Relaxed structures: Pm-3m ScPd3(100) on P213 CoSi(100)

5 cells of ScPd3(100) on 4 of CoSi(100), with [02-1] along [010]; the film is strained by −1.3% and −1.3% in the plane and +1.5% along its normal. The learned potential PET-MAD placed the film on the substrate, for up to three pairs of terminations. DFT then relaxed up to 6 Å on each side of the interface, with the rest of the substrate held and the rest of the film rigid, and the same atoms of each slab alone.

The interface (48 Co, 45 Pd, 15 Sc and 48 Si atoms), relaxed in r2SCAN+rVV10:
156
Lattice="8.7518 0 0 0 8.7518 0 0 0 38.4" pbc="T T F"
Co 0.473 1.757 7.425
Co 4.849 1.757 7.425
Si 2.671 2.561 7.358
Si 7.047 2.561 7.358
Co 0.473 6.132 7.425
Co 4.849 6.132 7.425
Si 2.671 6.937 7.358
Si 7.047 6.937 7.358
Si 0.418 3.941 8.001
Si 4.794 3.941 8.001
Si 0.418 8.317 8.001
Si 4.794 8.317 8.001
Co 2.644 0.418 8.234
Co 7.02 0.418 8.234
Co 2.644 4.793 8.234
Co 7.02 4.793 8.234
Si 3.968 1.772 9.5
Si 8.344 1.772 9.5
Co 1.739 2.651 9.513
Co 6.115 2.651 9.513
Si 3.968 6.148 9.5
Si 8.344 6.148 9.5
Co 1.739 7.027 9.513
Co 6.115 7.027 9.513
Si 1.769 0.405 10.315
Si 6.145 0.405 10.315
Si 1.769 4.781 10.315
Si 6.145 4.781 10.315
Co 3.916 3.902 10.394
Co 8.292 3.902 10.394
Co 3.916 8.278 10.394
Co 8.292 8.278 10.394
Co 0.455 1.722 11.646
Co 4.831 1.722 11.646
Co 0.455 6.098 11.646
Co 4.831 6.098 11.646
Si 2.596 2.591 11.687
Si 6.972 2.591 11.687
Si 2.596 6.967 11.687
Si 6.972 6.967 11.687
Co 2.644 0.456 12.547
Co 7.019 0.456 12.547
Si 0.41 3.966 12.501
Si 4.786 3.966 12.501
Co 2.644 4.832 12.547
Co 7.019 4.832 12.547
Si 0.41 8.342 12.501
Si 4.786 8.342 12.501
Co 1.732 2.644 13.824
Co 6.108 2.644 13.824
Co 1.732 7.019 13.824
Co 6.108 7.019 13.824
Si 3.966 1.778 13.869
Si 8.342 1.778 13.869
Si 3.966 6.154 13.869
Si 8.342 6.154 13.869
Si 1.778 0.41 14.683
Si 6.159 0.409 14.687
Co 3.904 3.912 14.74
Co 8.298 3.912 14.73
Si 1.779 4.778 14.687
Si 6.145 4.776 14.675
Co 3.924 8.293 14.73
Co 8.294 8.293 14.736
Co 0.467 1.727 16.016
Co 4.837 1.711 16.006
Co 0.462 6.086 15.999
Co 4.836 6.084 16.001
Si 2.592 2.609 16.109
Si 6.986 2.579 16.061
Si 2.623 6.957 16.054
Si 6.965 6.978 16.065
Co 2.632 0.479 16.89
Co 7.032 0.461 16.94
Si 0.397 3.942 16.876
Si 4.752 3.958 16.89
Co 2.635 4.828 16.947
Co 6.969 4.821 16.877
Si 4.789 8.333 16.867
Si 0.405 8.354 16.875
Co 1.712 6.986 18.116
Co 6.07 2.609 18.16
Si 8.304 6.158 18.226
Co 6.086 6.989 18.19
Co 1.681 2.635 18.287
Si 3.955 1.765 18.392
Si 8.299 1.742 18.48
Si 3.934 6.104 18.478
Co 8.158 3.979 18.934
Co 3.859 8.283 18.925
Si 1.762 0.355 18.996
Si 6.061 4.779 19.013
Si 6.061 0.377 19.065
Co 3.871 3.918 19.112
Si 1.583 4.862 19.055
Co 8.341 8.265 19.085
Pd 3.253 1.597 20.789
Pd 1.757 7.046 20.785
Sc 6.104 2.626 20.969
Sc 7.929 6.097 21.048
Pd 5.223 5.21 21.145
Pd 6.938 0.009 21.223
Pd 0.152 3.452 21.152
Sc 4.428 7.78 21.22
Sc 0.684 0.87 21.369
Sc 2.7 4.295 21.418
Pd 7.028 4.346 23.034
Pd 2.589 8.692 23.049
Pd 5.168 0.854 23.068
Pd 4.419 3.419 23.122
Pd 0.875 5.253 23.106
Pd 3.484 6.116 23.136
Pd 6.135 6.938 23.114
Pd 8.737 7.802 23.112
Pd 7.802 1.755 23.167
Pd 1.77 2.557 23.188
Pd 3.497 1.687 25.123
Pd 8.739 3.481 25.111
Pd 5.253 5.201 25.1
Pd 1.741 6.973 25.119
Pd 6.974 8.709 25.099
Sc 0.854 0.825 25.171
Sc 6.116 2.591 25.184
Sc 2.623 4.338 25.174
Sc 7.859 6.077 25.17
Sc 4.37 7.843 25.16
Pd 5.24 0.834 27.114
Pd 7.865 1.71 27.114
Pd 1.74 2.584 27.114
Pd 4.364 3.46 27.114
Pd 6.991 4.335 27.114
Pd 0.864 5.211 27.114
Pd 3.49 6.085 27.114
Pd 6.115 6.961 27.114
Pd 8.741 7.835 27.114
Pd 2.614 8.711 27.114
Pd 3.489 1.708 29.102
Pd 8.74 3.459 29.102
Pd 5.24 5.209 29.102
Pd 1.739 6.96 29.102
Pd 6.99 8.71 29.102
Sc 0.865 0.835 29.171
Sc 6.116 2.586 29.171
Sc 2.615 4.336 29.171
Sc 7.866 6.087 29.171
Sc 4.365 7.837 29.171
Pd 5.24 0.835 31.066
Pd 7.864 1.711 31.066
Pd 1.74 2.586 31.066
Pd 4.363 3.461 31.066
Pd 6.991 4.336 31.066
Pd 0.863 5.212 31.066
Pd 3.49 6.086 31.066
Pd 6.114 6.962 31.066
Pd 8.741 7.837 31.066
Pd 2.613 8.712 31.066

The strained slab of Pm-3m ScPd3(100) alone (45 Pd and 15 Sc atoms), relaxed in r2SCAN+rVV10:
60
Lattice="8.7518 0 0 0 8.7518 0 0 0 23.04" pbc="T T F"
Pd 3.471 1.703 6.545
Pd 8.723 3.453 6.545
Pd 5.222 5.203 6.545
Pd 1.721 6.954 6.545
Pd 6.972 8.704 6.545
Sc 0.846 0.827 6.644
Sc 6.097 2.578 6.644
Sc 2.596 4.328 6.644
Sc 7.847 6.078 6.644
Sc 4.347 7.829 6.644
Pd 5.222 0.827 8.511
Pd 7.847 1.702 8.51
Pd 1.721 2.578 8.511
Pd 4.347 3.453 8.51
Pd 6.972 4.328 8.511
Pd 0.846 5.203 8.51
Pd 3.471 6.078 8.511
Pd 6.097 6.954 8.51
Pd 8.723 7.829 8.511
Pd 2.596 8.704 8.51
Pd 3.471 1.703 10.528
Pd 8.723 3.453 10.528
Pd 5.222 5.203 10.528
Pd 1.721 6.954 10.528
Pd 6.972 8.704 10.528
Sc 0.846 0.827 10.576
Sc 6.097 2.578 10.576
Sc 2.596 4.328 10.576
Sc 7.847 6.078 10.576
Sc 4.346 7.829 10.576
Pd 5.222 0.827 12.528
Pd 7.847 1.703 12.528
Pd 1.721 2.577 12.528
Pd 4.346 3.453 12.528
Pd 6.972 4.327 12.528
Pd 0.845 5.204 12.528
Pd 3.471 6.078 12.528
Pd 6.096 6.954 12.528
Pd 8.723 7.828 12.528
Pd 2.596 8.704 12.528
Pd 3.471 1.701 14.516
Pd 8.722 3.452 14.516
Pd 5.221 5.202 14.516
Pd 1.721 6.952 14.516
Pd 6.972 8.703 14.516
Sc 0.846 0.828 14.585
Sc 6.097 2.579 14.585
Sc 2.597 4.329 14.585
Sc 7.848 6.08 14.585
Sc 4.347 7.83 14.585
Pd 5.222 0.828 16.48
Pd 7.846 1.704 16.48
Pd 1.721 2.579 16.48
Pd 4.345 3.454 16.48
Pd 6.972 4.329 16.48
Pd 0.844 5.205 16.48
Pd 3.472 6.079 16.48
Pd 6.095 6.955 16.48
Pd 8.723 7.83 16.48
Pd 2.594 8.705 16.48

The interface (48 Co, 45 Pd, 15 Sc and 48 Si atoms), relaxed in r2SCAN+rVV10:
156
Lattice="8.7518 0 0 0 8.7518 0 0 0 38.4" pbc="T T F"
Si 2.671 2.561 7.407
Si 7.047 2.561 7.407
Si 2.671 6.937 7.407
Si 7.047 6.937 7.407
Co 0.473 1.757 7.473
Co 4.849 1.757 7.473
Co 0.473 6.132 7.473
Co 4.849 6.132 7.473
Si 0.418 3.941 8.05
Si 4.794 3.941 8.05
Si 0.418 8.317 8.05
Si 4.794 8.317 8.05
Co 2.644 0.418 8.283
Co 7.02 0.418 8.283
Co 2.644 4.793 8.283
Co 7.02 4.793 8.283
Si 3.968 1.772 9.549
Si 8.344 1.772 9.549
Si 3.968 6.148 9.549
Si 8.344 6.148 9.549
Co 1.739 2.651 9.562
Co 6.115 2.651 9.562
Co 1.739 7.027 9.562
Co 6.115 7.027 9.562
Si 1.769 0.405 10.364
Si 6.145 0.405 10.364
Co 3.916 3.902 10.443
Co 8.292 3.902 10.443
Si 1.769 4.781 10.364
Si 6.145 4.781 10.364
Co 3.916 8.278 10.443
Co 8.292 8.278 10.443
Co 0.455 1.722 11.695
Co 4.831 1.722 11.695
Si 2.596 2.591 11.736
Si 6.972 2.591 11.736
Co 0.455 6.098 11.695
Co 4.831 6.098 11.695
Si 2.596 6.967 11.736
Si 6.972 6.967 11.736
Co 2.644 0.456 12.596
Co 7.019 0.456 12.596
Si 0.41 3.966 12.55
Si 4.786 3.966 12.55
Co 2.644 4.832 12.596
Co 7.019 4.832 12.596
Si 0.41 8.342 12.55
Si 4.786 8.342 12.55
Si 3.966 1.778 13.918
Si 8.342 1.778 13.918
Co 1.732 2.644 13.873
Co 6.108 2.644 13.873
Si 3.966 6.154 13.918
Si 8.342 6.154 13.918
Co 1.732 7.019 13.873
Co 6.108 7.019 13.873
Si 1.782 0.403 14.729
Si 6.16 0.41 14.739
Si 1.785 4.787 14.742
Si 6.156 4.779 14.729
Co 3.919 3.917 14.79
Co 8.3 3.916 14.782
Co 3.922 8.29 14.787
Co 8.296 8.294 14.792
Co 0.458 1.703 16.044
Co 4.831 6.084 16.045
Co 4.844 1.714 16.06
Si 2.601 2.598 16.092
Si 6.989 2.585 16.124
Co 0.472 6.101 16.06
Si 2.609 6.965 16.144
Si 6.975 6.976 16.094
Co 2.635 0.465 16.937
Si 0.405 3.979 16.923
Si 4.783 3.963 16.94
Co 7.01 4.847 16.923
Si 0.412 8.336 16.94
Si 4.782 8.351 16.931
Co 7.017 0.454 16.996
Co 2.642 4.835 17.003
Co 1.696 2.608 18.163
Co 6.106 2.615 18.211
Co 6.072 6.988 18.168
Co 1.714 7 18.271
Si 3.962 1.764 18.371
Si 8.301 1.764 18.444
Si 8.315 6.151 18.362
Si 3.936 6.118 18.46
Si 1.724 0.52 19.047
Co 8.228 3.953 19.002
Si 6.109 4.857 19.046
Co 3.862 8.316 19.021
Co 3.959 3.882 19.094
Co 8.332 8.288 19.081
Si 6.102 0.26 19.222
Si 1.75 4.627 19.202
Pd 4.821 1.606 20.698
Pd 0.418 5.925 20.661
Pd 2.228 2.462 20.783
Pd 6.576 6.852 20.793
Pd 7.526 0.789 21.089
Pd 3.111 5.157 21.107
Pd 1.366 8.43 21.114
Pd 5.704 4.171 21.169
Pd 8.387 3.279 21.254
Pd 3.997 7.654 21.28
Sc 3.142 0.717 23.044
Pd 3.944 3.25 22.999
Sc 1.384 4.187 23.031
Pd 7.525 5.155 22.985
Sc 8.328 7.679 23.046
Pd 5.787 8.6 23.011
Pd 0.567 1.51 23.053
Sc 6.598 2.449 23.115
Sc 4.917 5.918 23.122
Pd 2.187 6.783 23.098
Pd 7.508 0.69 25.035
Pd 4.87 1.564 25.043
Pd 8.38 3.314 25.012
Pd 5.756 4.187 25.027
Pd 3.129 5.053 25.045
Pd 6.627 6.822 25.044
Pd 4.006 7.694 25.026
Pd 2.245 2.438 25.054
Pd 0.488 5.928 25.053
Pd 1.378 8.555 25.057
Sc 3.127 0.683 27.022
Pd 0.5 1.561 27.044
Sc 6.628 2.434 27.022
Pd 4.001 3.312 27.044
Sc 1.377 4.184 27.022
Pd 7.502 5.062 27.044
Sc 4.878 5.934 27.022
Pd 2.251 6.812 27.044
Sc 8.378 7.685 27.022
Pd 5.751 8.563 27.044
Pd 7.503 0.684 29.059
Pd 4.877 1.56 29.059
Pd 2.252 2.434 29.059
Pd 8.378 3.31 29.059
Pd 5.752 4.185 29.059
Pd 3.127 5.061 29.059
Pd 0.501 5.935 29.059
Pd 6.628 6.811 29.059
Pd 4.002 7.685 29.059
Pd 1.376 8.561 29.059
Sc 3.127 0.682 31.025
Pd 0.498 1.558 31.003
Sc 6.628 2.433 31.025
Pd 3.999 3.308 31.003
Sc 1.377 4.183 31.025
Pd 7.5 5.059 31.003
Sc 4.878 5.933 31.025
Pd 2.249 6.809 31.003
Sc 8.379 7.684 31.025
Pd 5.749 8.559 31.003

The strained slab of Pm-3m ScPd3(100) alone (45 Pd and 15 Sc atoms), relaxed in r2SCAN+rVV10:
60
Lattice="8.7518 0 0 0 8.7518 0 0 0 23.04" pbc="T T F"
Pd 7.525 0.702 6.546
Pd 4.899 1.577 6.546
Pd 2.274 2.452 6.546
Pd 8.4 3.327 6.546
Pd 5.774 4.202 6.546
Pd 3.149 5.077 6.546
Pd 0.523 5.953 6.546
Pd 6.65 6.828 6.546
Pd 4.024 7.703 6.546
Pd 1.399 8.578 6.546
Sc 3.149 0.701 8.472
Pd 0.523 1.577 8.505
Sc 6.65 2.452 8.472
Pd 4.024 3.327 8.505
Sc 1.399 4.202 8.472
Pd 7.525 5.077 8.505
Sc 4.899 5.953 8.472
Pd 2.274 6.828 8.505
Sc 8.4 7.703 8.472
Pd 5.774 8.578 8.505
Pd 7.525 0.701 10.505
Pd 4.899 1.577 10.505
Pd 2.274 2.452 10.505
Pd 8.4 3.328 10.505
Pd 5.775 4.202 10.505
Pd 3.149 5.078 10.505
Pd 0.523 5.953 10.505
Pd 6.65 6.828 10.505
Pd 4.024 7.703 10.505
Pd 1.399 8.578 10.505
Sc 3.15 0.7 12.476
Pd 0.523 1.578 12.498
Sc 6.651 2.45 12.476
Pd 4.024 3.329 12.498
Sc 1.4 4.201 12.476
Pd 7.524 5.079 12.498
Sc 4.901 5.951 12.476
Pd 2.273 6.829 12.498
Sc 8.401 7.702 12.476
Pd 5.774 8.579 12.498
Pd 7.525 0.701 14.514
Pd 4.9 1.577 14.514
Pd 2.274 2.451 14.514
Pd 8.401 3.327 14.514
Pd 5.775 4.202 14.514
Pd 3.15 5.078 14.514
Pd 0.524 5.952 14.514
Pd 6.65 6.828 14.514
Pd 4.025 7.702 14.514
Pd 1.399 8.578 14.514
Sc 3.15 0.699 16.48
Pd 0.521 1.575 16.458
Sc 6.651 2.45 16.48
Pd 4.022 3.325 16.458
Sc 1.4 4.2 16.48
Pd 7.523 5.076 16.458
Sc 4.901 5.95 16.48
Pd 2.271 6.826 16.458
Sc 8.401 7.701 16.48
Pd 5.772 8.576 16.458
